Relaxed crystal structures

BaCa(CO3)2 (P21/m), relaxed in PBE:
{"group": "P2_1/m", "cell": {"a": 6.612, "b": 5.28, "c": 8.247, "beta": 105.76}, "sites": [["Ba", "2e", 0.2144, 0.25, 0.3564], ["Ca", "2e", 0.3011, 0.25, 0.878], ["C", "2e", 0.749, 0.25, 0.3952], ["C", "2e", 0.7518, 0.25, 0.8838], ["O", "2e", 0.6392, 0.25, 0.5023], ["O", "2e", 0.9337, 0.25, 0.8591], ["O", "4f", 0.1899, 0.5379, 0.6559], ["O", "4f", 0.3479, 0.5389, 0.1067]]}

BaCO3 (P21/m), relaxed in PBE:
{"group": "P2_1/m", "cell": {"a": 6.959, "b": 5.332, "c": 4.588, "beta": 107.71}, "sites": [["Ba", "2e", 0.229, 0.25, 0.8259], ["C", "2e", 0.7583, 0.25, 0.7631], ["O", "2e", 0.6355, 0.25, 0.9272], ["O", "4f", 0.8244, 0.4607, 0.6893]]}

BaCO3 (P21/m), relaxed in PBE:
{"group": "P2_1/m", "cell": {"a": 7.027, "b": 5.41, "c": 8.866, "beta": 101.66}, "sites": [["Ba", "2e", 0.2303, 0.25, 0.3781], ["Ba", "2e", 0.2851, 0.25, 0.8733], ["C", "2e", 0.7552, 0.25, 0.411], ["C", "2e", 0.736, 0.25, 0.8536], ["O", "2e", 0.6291, 0.25, 0.4986], ["O", "2e", 0.905, 0.25, 0.8209], ["O", "4f", 0.1775, 0.5431, 0.6314], ["O", "4f", 0.3523, 0.5418, 0.1306]]}

BaCO3 (P213), relaxed in PBE:
{"group": "P2_13", "cell": {"a": 6.859}, "sites": [["Ba", "4a", 0.9715, 0.9715, 0.9715], ["C", "4a", 0.4995, 0.4995, 0.4995], ["O", "12b", 0.4076, 0.6501, 0.4314]]}

BaCO3 (Pmmn), relaxed in PBE:
{"group": "Pmmn", "origin": 2, "cell": {"a": 5.35, "b": 5.551, "c": 4.666}, "sites": [["Ba", "2b", 0.25, 0.75, 0.127], ["C", "2a", 0.25, 0.25, 0.497], ["O", "2a", 0.25, 0.25, 0.2181], ["O", "4e", 0.25, 0.4528, 0.635]]}

BaCO3 (Pnma), relaxed in PBE:
{"group": "Pnma", "cell": {"a": 13.354, "b": 5.334, "c": 4.577}, "sites": [["Ba", "4c", 0.8647, 0.25, 0.9548], ["C", "4c", 0.1286, 0.25, 0.6471], ["O", "4c", 0.0658, 0.25, 0.8641], ["O", "8d", 0.1625, 0.4607, 0.5456]]}

BaCO3 (Pnma), relaxed in PBE:
{"group": "Pnma", "cell": {"a": 13.306, "b": 5.349, "c": 4.478}, "sites": [["Ba", "4c", 0.1181, 0.25, 0.7242], ["C", "4c", 0.12, 0.75, 0.14], ["O", "4c", 0.1916, 0.75, 0.9429], ["O", "8d", 0.0826, 0.5404, 0.2347]]}
